Monoclinic Hg4At3Br5 from first principles

This crystal was built from HgAt2 (Cmc21; itself a constructed crystal) by replacing 62.5% of the At by Br in an ordered pattern.

How was it computed?
r2SCAN+D3(BJ): meta-GGA DFT (our DFT code), gave the structure
HSE06+D3(BJ): hybrid DFT (VASP), at the r2SCAN+D3(BJ) geometry

Computing times, on virtual CPUs of a shared AMD EPYC server
Method | k-points | One run
r2SCAN+D3(BJ) (our DFT code) | 5×5×5 | 6.8 min on 2 CPUs
r2SCAN+D4 (VASP) | 5×5×5 | not given
TASK (VASP) | 5×5×5 | not given
HISS (our DFT code) | 3×3×3 | 88 s on 6 CPUs
HSE06+D3(BJ) (VASP) | 3×3×3 | not given
One run is the wall time to compute the 12-atom cell from scratch, at fixed geometry with those k-points, plus any analysis of its bands, orbitals and charges, which differs between methods.

Spin-orbit coupling is left out of the properties listed below, though the crystal holds Hg. The formation energy's elemental references include the Br2 molecule. Spin-orbit coupling splits the 6p bands of At by 2 eV or more, so the gaps, masses and densities of states of a method without it are rough.

Where are the atoms?
data_Hg4At3Br5
_symmetry_space_group_name_H-M 'Cm'
_symmetry_Int_Tables_number 8
_cell_length_a 27.168
_cell_length_b 4.626
_cell_length_c 7.217
_cell_angle_alpha 90
_cell_angle_beta 105.4
_cell_angle_gamma 90
loop_
_atom_site_label
_atom_site_fract_x
_atom_site_fract_y
_atom_site_fract_z
Hg1 0.7455 0 0.9008
Hg2 0.248 0 0.4021
Hg3 0.5005 0 0.3433
Hg4 0.0016 0 0.8496
Br1 0.9376 0 0.042
Br2 0.4358 0 0.5325
Br3 0.6824 0 0.5763
Br4 0.182 0 0.085
At1 0.8181 0 0.2453
At2 0.3192 0 0.7501
Br5 0.5612 0 0.1363
At3 0.071 0 0.6397

What is known of its stability?
At 0 K, r2SCAN+D3(BJ) finds no imaginary vibration at the zone centre. Its r2SCAN+D3(BJ) energy of mixing from HgAt2 and HgBr2 in the Cmc21 structure is +8 meV/atom.

What does the calculation predict?
Method | Band gap (eV) | Formation energy (eV/atom) | Volume per atom (Å³)
r2SCAN+D3(BJ) | 1.75 | −0.634 | 36.44
HSE06+D3(BJ) | 2.26 | n/a | n/a

In r2SCAN+D3(BJ) the gap is nearly direct in this ordered cell; the valence edge is mainly At p; the conduction edge is mainly Hg s, At p and Br p. rVV10 in our DFT code disagrees on the band gap, giving 0.91 eV. Local-orbital LDA in the program CP2K has no result, as its relaxation didn't settle in 14 steps.